Relaxed structures from a DFT study of gaseous GeMe3(OAc); name: (acetato)trimethylgermane

They can include metastable forms and fragments. An ion may have rearranged or come apart. Learned potentials proposed many of the starting structures.

The neutral form of GeMe3(OAc) (5 C, 1 Ge, 12 H and 2 O atoms, singlet), relaxed in ωB97X-D3(BJ):
20
pbc="F F F"
Ge -0.325 -0.277 -0.75
C -2.164 0.045 -1.28
H -2.857 -0.402 -0.552
H -2.362 -0.399 -2.268
H -2.365 1.125 -1.336
C 0.938 0.629 -1.906
H 0.809 0.286 -2.944
H 1.965 0.423 -1.579
H 0.764 1.715 -1.878
C 0.036 -2.16 -0.472
H -0.621 -2.558 0.315
H -0.157 -2.719 -1.4
H 1.082 -2.305 -0.172
O 1.84 0.002 1.149
C 0.834 0.539 1.572
C 0.75 1.241 2.907
O -0.312 0.563 0.897
H -0.026 0.765 3.524
H 0.45 2.289 2.753
H 1.719 1.198 3.419

The cation of GeMe3(OAc) (5 C, 1 Ge, 12 H and 2 O atoms, charge +1, doublet), relaxed in ωB97X-D3(BJ):
20
pbc="F F F"
Ge 0.003 -0.539 -0.351
C 1.758 0.647 -1.687
H 1.982 -0.114 -2.441
H 1.13 1.496 -1.974
H 2.464 0.787 -0.862
C -1.189 -0.534 -1.849
H -1.628 0.466 -1.966
H -1.992 -1.257 -1.637
H -0.669 -0.824 -2.772
C 1.277 -1.852 0.215
H 0.715 -2.703 0.629
H 1.896 -2.195 -0.625
H 1.918 -1.429 1.001
O -1.251 -0.488 1.182
C -0.842 0.687 1.442
C -1.331 1.521 2.565
O 0.069 1.105 0.618
H -0.482 1.762 3.222
H -1.716 2.47 2.163
H -2.112 0.993 3.125

The anion of GeMe3(OAc) (5 C, 1 Ge, 12 H and 2 O atoms, charge -1, doublet), relaxed in ωB97X-D3(BJ):
20
pbc="F F F"
Ge -0.199 -0.845 -1.92
C -2.002 -0.117 -1.666
H -2.003 0.361 -0.673
H -2.758 -0.918 -1.699
H -2.239 0.627 -2.443
C 1.167 0.559 -1.938
H 2.087 0.217 -2.438
H 1.388 0.789 -0.883
H 0.793 1.458 -2.451
C 0.235 -2.225 -0.601
H -0.654 -2.831 -0.368
H 1.036 -2.889 -0.961
H 0.577 -1.694 0.303
O 1.631 0.16 1.546
C 0.503 0.671 1.755
C 0.288 1.378 3.114
O -0.491 0.661 0.981
H -0.416 0.783 3.72
H -0.174 2.367 2.956
H 1.233 1.488 3.667

The neutral form of GeMe2(OAc) (4 C, 1 Ge, 9 H and 2 O atoms, doublet), relaxed in ωB97X-D3(BJ):
16
pbc="F F F"
Ge -0.946 -0.277 -0.821
C -0.293 0.149 -2.615
H -1.136 0.367 -3.287
H 0.356 1.038 -2.551
H 0.289 -0.687 -3.029
C -1.838 1.245 0.019
H -1.115 2.073 0.098
H -2.193 0.974 1.022
H -2.688 1.57 -0.6
O 0.673 -0.498 0.057
C 0.591 -0.864 1.336
C 1.939 -0.984 2.007
O -0.469 -1.077 1.89
H 1.814 -1.287 3.053
H 2.551 -1.722 1.469
H 2.465 -0.019 1.952

The cation of GeMe2(OAc) (4 C, 1 Ge, 9 H and 2 O atoms, charge +1, singlet), relaxed in ωB97X-D3(BJ):
16
pbc="F F F"
Ge -0.539 0.265 -0.637
C 0.002 -0.238 -2.39
H -0.785 -0.855 -2.849
H 0.144 0.666 -3.001
H 0.941 -0.808 -2.347
C -2.075 1.255 -0.11
H -2.053 2.245 -0.591
H -2.091 1.374 0.982
H -2.98 0.723 -0.439
O 0.971 0.713 0.443
C 0.844 -0.412 1.061
C 1.759 -0.863 2.13
O -0.145 -1.114 0.625
H 1.251 -1.578 2.79
H 2.608 -1.373 1.645
H 2.148 0.001 2.685

The anion of GeMe2(OAc) (4 C, 1 Ge, 9 H and 2 O atoms, charge -1, singlet), relaxed in ωB97X-D3(BJ):
16
pbc="F F F"
Ge -1.184 0.281 0.073
C -0.162 0.636 -1.644
H -0.754 1.338 -2.259
H 0.815 1.103 -1.429
H 0.003 -0.275 -2.244
C -1.14 2.192 0.708
H -0.125 2.618 0.623
H -1.464 2.268 1.76
H -1.832 2.797 0.093
O 0.414 -0.141 1.155
C 1.054 -1.27 1.215
C 0.679 -2.327 0.178
O 1.94 -1.504 2.036
H 1.165 -3.282 0.42
H -0.415 -2.447 0.13
H 1.008 -1.989 -0.817
